Relaxed structures: Pd(111) on ZrSiO4(100) (zircon structure)

The metal film is strained to fit the substrate, and the learned potential PET-MAD placed it. DFT then relaxed the substrate's upper half and the film's two nearest planes, with the rest of the film rigid.

The substrate's slab alone (48 O, 12 Si and 12 Zr atoms), relaxed in r2SCAN+rVV10:
72
Lattice="5.9825 0 0 0 13.2147 0 0 0 28.6474" pbc="T T F"
O 2.499 1.651 5.501
O 3.483 4.954 5.5
O 2.499 8.258 5.501
O 3.483 11.562 5.5
O 4.843 0.46 6.547
O 4.842 2.841 6.546
O 1.14 3.763 6.546
O 1.141 6.144 6.547
O 4.843 7.068 6.547
O 4.842 9.449 6.546
O 1.14 10.371 6.546
O 1.141 12.751 6.547
Si 3.704 1.65 6.563
Si 2.279 4.953 6.563
Si 3.704 8.258 6.563
Si 2.279 11.561 6.563
Zr 0.819 1.65 6.723
Zr 5.163 4.954 6.722
Zr 0.819 8.258 6.723
Zr 5.163 11.561 6.722
O 2.723 1.651 7.91
O 3.261 4.954 7.909
O 2.723 8.258 7.91
O 3.261 11.562 7.909
O 0.336 1.653 8.768
O 5.646 4.955 8.768
O 0.336 8.26 8.768
O 5.646 11.562 8.768
O 4.164 0.434 9.986
Zr 2.243 1.652 9.986
Si 5.235 1.652 9.986
O 4.164 2.87 9.986
O 1.819 3.737 9.986
Si 0.748 4.956 9.986
Zr 3.739 4.956 9.986
O 1.819 6.174 9.986
O 4.164 7.041 9.986
Zr 2.243 8.259 9.986
Si 5.235 8.259 9.986
O 4.164 9.478 9.986
O 1.819 10.345 9.986
Si 0.748 11.563 9.986
Zr 3.739 11.563 9.986
O 1.819 12.781 9.986
O 0.337 1.652 11.204
O 5.645 4.956 11.204
O 0.337 8.259 11.204
O 5.645 11.563 11.204
O 2.724 1.651 12.06
O 3.259 4.956 12.06
O 2.724 8.259 12.06
O 3.259 11.564 12.06
Zr 0.819 1.65 13.249
Zr 5.164 4.953 13.25
Zr 0.819 8.257 13.249
Zr 5.164 11.56 13.25
O 4.842 0.46 13.425
Si 3.704 1.65 13.406
O 4.843 2.841 13.423
O 1.139 3.764 13.422
Si 2.279 4.953 13.407
O 1.141 6.144 13.424
O 4.842 7.067 13.425
Si 3.704 8.258 13.406
O 4.843 9.448 13.423
O 1.139 10.371 13.422
Si 2.279 11.56 13.407
O 1.141 12.751 13.424
O 2.499 1.649 14.469
O 3.484 4.951 14.47
O 2.499 8.257 14.469
O 3.484 11.558 14.47

The strained film alone (48 Pd atoms), relaxed in r2SCAN+rVV10:
48
Lattice="5.9825 0 0 0 13.2147 0 0 0 28.6474" pbc="T T F"
Pd 2.14 2.135 16.785
Pd 5.131 2.135 16.785
Pd 0.645 4.337 16.785
Pd 3.636 4.337 16.785
Pd 2.14 6.54 16.785
Pd 5.131 6.54 16.785
Pd 0.645 8.742 16.785
Pd 3.636 8.742 16.785
Pd 2.14 10.945 16.785
Pd 5.131 10.945 16.785
Pd 0.645 13.147 16.785
Pd 3.636 13.147 16.785
Pd 2.135 0.347 19.016
Pd 5.127 0.347 19.016
Pd 0.64 2.549 19.016
Pd 3.631 2.549 19.016
Pd 2.135 4.752 19.016
Pd 5.127 4.752 19.016
Pd 0.64 6.954 19.016
Pd 3.631 6.954 19.016
Pd 2.135 9.157 19.016
Pd 5.127 9.157 19.016
Pd 0.64 11.359 19.016
Pd 3.631 11.359 19.016
Pd 0.638 0.83 21.232
Pd 3.629 0.83 21.232
Pd 2.134 3.033 21.232
Pd 5.125 3.033 21.232
Pd 0.638 5.235 21.232
Pd 3.629 5.235 21.232
Pd 2.134 7.438 21.232
Pd 5.125 7.438 21.232
Pd 0.638 9.64 21.232
Pd 3.629 9.64 21.232
Pd 2.134 11.843 21.232
Pd 5.125 11.843 21.232
Pd 2.134 1.564 23.479
Pd 5.125 1.564 23.479
Pd 0.638 3.767 23.479
Pd 3.629 3.767 23.479
Pd 2.134 5.969 23.479
Pd 5.125 5.969 23.479
Pd 0.638 8.172 23.479
Pd 3.629 8.172 23.479
Pd 2.134 10.374 23.479
Pd 5.125 10.374 23.479
Pd 0.638 12.577 23.479
Pd 3.629 12.577 23.479
